Relaxed structures from a DFT study of a regular In-O bond near the interface of amorphous Al2O3 on amorphous InGaZn4O7

They can include metastable forms and reference structures, such as a clean host or a free molecule. Learned potentials proposed many of the starting structures, and made any amorphous part.

A reaction's end (Al52FGa11HIn11O155Zn44), relaxed in HSE06:
275
Lattice="11 0 0 0 11 0 0 0 25.5228" pbc="T T T"
Zn 0.555 1.335 0.033
O 5.736 3.931 0.213
O 8.608 7.784 0.166
Al 10.646 4.611 0.338
Zn 5.053 8.718 0.343
Ga 6.622 0.514 0.467
Zn 3.783 4.131 0.485
Zn 10.587 7.873 0.505
O 7.023 9.753 0.539
In 7.546 5.889 0.575
O 3.204 9.164 0.74
H 3.384 10.778 1.145
O 3.382 0.76 1.257
O 5.967 7.292 1.301
Zn 8.735 2.157 1.367
O 3.091 5.67 1.442
O 10.562 1.484 1.75
O 6.819 1.363 2.067
O 8.102 3.817 2.12
O 10.938 4.512 2.103
In 7.735 8.454 2.092
F 4.018 3.005 2.184
O 0.809 7.612 2.16
In 6.103 3.375 2.396
Zn 4.535 6.63 2.399
Zn 1.404 5.771 2.534
O 8.369 6.484 2.496
Zn 2.339 8.837 2.53
Zn 10.716 10.862 2.786
O 9.528 9.329 2.947
Ga 2.956 0.924 3.059
Zn 0.353 2.814 3.126
O 1.637 10.58 3.152
O 5.129 5.062 3.33
O 3.808 7.993 3.614
O 6.95 9.604 3.618
In 9.025 4.874 3.671
Zn 10.592 7.804 3.688
O 2.17 2.418 3.824
O 4.403 0.194 3.876
Zn 6.321 0.692 3.861
O 5.731 2.645 4.374
In 3.616 3.869 4.402
O 2.087 5.457 4.387
Zn 5.305 8.985 4.473
Ga 8.633 10.016 4.586
O 10.277 3.399 4.695
O 10.261 0.16 4.774
O 10.075 6.299 4.941
Zn 5.814 5.813 4.952
O 0.987 8.383 5
Zn 2.676 7.32 5.099
Zn 1.04 10.342 5.163
O 7.671 0.42 5.367
O 7.666 5.106 5.357
In 0.504 4.846 5.694
O 6.387 7.464 5.654
O 9.008 8.602 5.703
Zn 4.224 0.52 5.766
Zn 9.438 1.558 5.937
Ga 8.157 6.907 5.947
O 4.643 4.636 6.044
In 6.486 3.274 6.226
O 5.057 9.791 6.206
O 2.382 0.22 6.254
O 1.79 3.591 6.735
In 10.769 7.954 6.7
O 3.295 7.729 6.88
Zn 6.611 10.845 6.92
O 5.371 1.496 7.037
Zn 1.506 1.694 7.022
O 8.202 2.465 7.165
Zn 5.356 8.203 7.299
O 0.601 6.149 7.426
Zn 2.773 9.589 7.47
O 10.698 1.474 7.614
O 0.773 9.427 7.649
O 8.834 6.998 7.742
Zn 4.664 5.136 7.933
O 6.24 4.063 8.215
Zn 2.343 6.805 8.261
O 6.751 9.638 8.436
Zn 4.231 1.214 8.594
Zn 9.715 2.882 8.559
Ga 1.961 3.85 8.562
O 5.607 6.755 8.555
Zn 0.058 10.866 8.684
Zn 7.001 2.387 8.819
O 2.564 2.143 8.949
Zn 7.281 5.639 8.9
O 3.853 10.321 8.941
Zn 10.264 5.737 8.958
O 3.129 5.126 9.135
In 8.336 8.553 9.176
O 8.785 4.503 9.347
O 0.388 4.025 9.46
O 9.507 10.164 9.721
O 5.692 1.428 9.945
O 2.407 7.73 9.9
O 8.57 2.073 10.095
Zn 5.694 10.266 10.098
O 10.473 7.135 10.284
O 1.177 10.993 10.302
O 7.54 7.117 10.427
Zn 5.515 7.3 10.408
In 2.849 9.633 10.701
Ga 8.57 0.405 10.845
In 2.156 1.716 11.013
Ga 8.431 3.706 11.119
Ga 1.107 7.279 11.08
Zn 3.478 5.13 11.223
O 4.767 8.868 11.256
Ga 5.416 2.494 11.405
O 6.612 3.92 11.358
Zn 0.409 4.425 11.414
Zn 10.788 10.001 11.426
O 7.185 10.393 11.359
O 3.723 3.211 11.563
Zn 8.998 6.971 11.732
O 3.499 0.335 11.825
O 9.599 4.958 11.861
O 4.946 6.165 11.956
O 1.715 5.788 12.075
O 1.201 8.83 12.055
O 9.783 0.449 12.204
O 0.732 2.679 12.177
O 9.408 8.666 12.658
Zn 6.472 5.324 12.782
O 8.457 2.663 12.901
Zn 4.725 7.871 12.987
Zn 7.745 9.597 13.025
O 5.64 1.643 13.137
Ga 10.186 2.006 13.141
Al 4.123 0.558 13.426
O 7.996 6.26 13.624
Zn 0.023 8.592 13.7
Zn 9.665 5.317 13.816
O 3.01 7.561 13.901
Zn 4.296 3.284 14.04
Al 2.013 6.097 14.037
Ga 7.108 2.443 14.12
O 6.334 8.344 14.105
Zn 1.567 2.713 14.159
O 2.722 4.457 14.247
O 3.189 1.686 14.287
O 6.17 4.085 14.332
O 0.233 6.691 14.257
O 4.222 10.011 14.343
O 0.19 1.283 14.442
O 10.539 3.763 14.392
O 7.211 10.65 14.609
O 1.234 9.655 14.835
Al 7.559 7.341 14.976
Al 2.85 8.953 14.957
Al 5.784 9.784 15.248
Al 0.366 0.022 15.558
O 7.777 1.903 15.772
O 9.014 7.864 15.853
Al 8.121 0.2 15.976
Al 5.881 4.781 16.049
O 4.352 5.717 16.005
O 1.843 6.038 16.011
O 9.713 10.452 15.956
Al 10.756 3.798 16.107
Al 2.975 4.446 16.143
Al 0.208 6.726 16.079
O 4.581 3.259 16.161
O 6.843 6.374 16.243
O 1.491 3.277 16.265
O 5.325 0.19 16.552
O 10.089 5.447 16.575
O 3.164 8.459 16.607
O 6.323 8.908 16.689
O 7.367 4.157 16.962
Al 9.729 8.993 16.958
O 0.923 0.534 17.062
Al 4.827 1.8 17.123
O 0.326 8.22 17.071
O 9.84 2.882 17.221
Al 3.476 6.525 17.377
Al 1.614 2.004 17.525
Al 7.939 2.556 17.527
Al 8.489 5.412 17.488
O 7.727 0.013 17.713
Al 6.397 7.481 17.791
O 3.075 4.749 17.919
Al 1.91 8.703 17.858
O 3.277 1.549 17.963
Al 6.066 10.264 17.964
O 6.145 2.349 18.238
O 4.987 6.604 18.431
O 7.736 6.606 18.574
O 2.38 7.208 18.602
O 9.489 9.454 18.656
O 1.078 2.954 18.91
O 2.215 10.079 18.887
O 9.132 4.59 19.034
O 8.785 1.907 19.067
Al 10.174 3.106 19.055
O 6.01 8.842 19.063
Al 8.931 0.148 19.21
O 5.078 0.137 19.32
Al 3.32 0.385 19.311
Al 2.494 4.191 19.445
Al 5.677 3.085 19.758
Al 10.019 8.516 20.037
O 3.874 3.101 20.099
O 6.418 4.673 20.053
O 1.15 5.286 20.065
Al 8.177 5.629 20.116
Al 5.186 5.937 20.053
O 0.742 8.44 20.15
O 10.682 0.272 20.265
Al 2.033 6.963 20.309
O 9.353 6.997 20.416
Al 5.051 8.637 20.523
Al 1.19 10.172 20.469
O 7.749 10.83 20.523
O 3.579 5.576 20.632
Al 6.1 0.35 20.849
O 2.478 0.426 20.892
O 10.475 3.084 20.883
O 3.337 8.304 20.917
O 5.756 2.038 21.194
O 5.87 7.16 21.162
Al 0.587 4.331 21.398
Al 10.678 1.495 21.61
O 9.504 9.187 21.606
O 5.298 9.979 21.618
Al 4.088 2.67 21.873
O 8.374 5.555 21.978
O 2.23 3.757 22.059
O 1.834 6.663 22.102
Al 9.024 7.307 22.131
Al 8.414 10.492 22.183
O 0.925 10.059 22.402
O 9.195 1.145 22.472
Al 3.298 5.343 22.495
Al 2.192 0.367 22.725
Al 3.012 8.054 22.683
O 0.946 1.754 22.85
O 6.843 0.289 22.934
O 4.689 4.07 22.856
O 10.787 4.814 22.916
O 3.755 1.305 23.002
Al 6.003 7.202 23.04
O 7.656 7.938 22.986
O 4.23 6.813 23.139
O 10.421 7.494 23.221
Al 8.943 4.593 23.304
O 7.556 3.374 23.359
Al 10.589 9.294 23.384
O 3.362 9.741 23.396
Al 5.155 10.388 23.356
Al 7.876 1.65 23.511
Al 0.757 6.354 23.572
Al 1.609 3.363 23.809
O 8.97 9.967 23.862
Al 6.058 4.218 23.985
O 2.229 5.138 24.034
O 6.559 5.877 24.142
O 5.802 8.814 24.076
O 1.982 7.83 24.191
Al 7.738 8.886 24.545
O 1.999 0.319 24.703
O 5.11 0.387 24.929
Al 2.092 9.497 24.866
Al 3.546 1.234 24.96
O 2.913 2.832 24.959
O 0.315 3.195 25.07
O 9.054 4.793 25.079
O 0.29 9.459 25.091
O 8.02 1.452 25.23
O 0.353 6.147 25.381
Zn 2.432 6.536 25.481
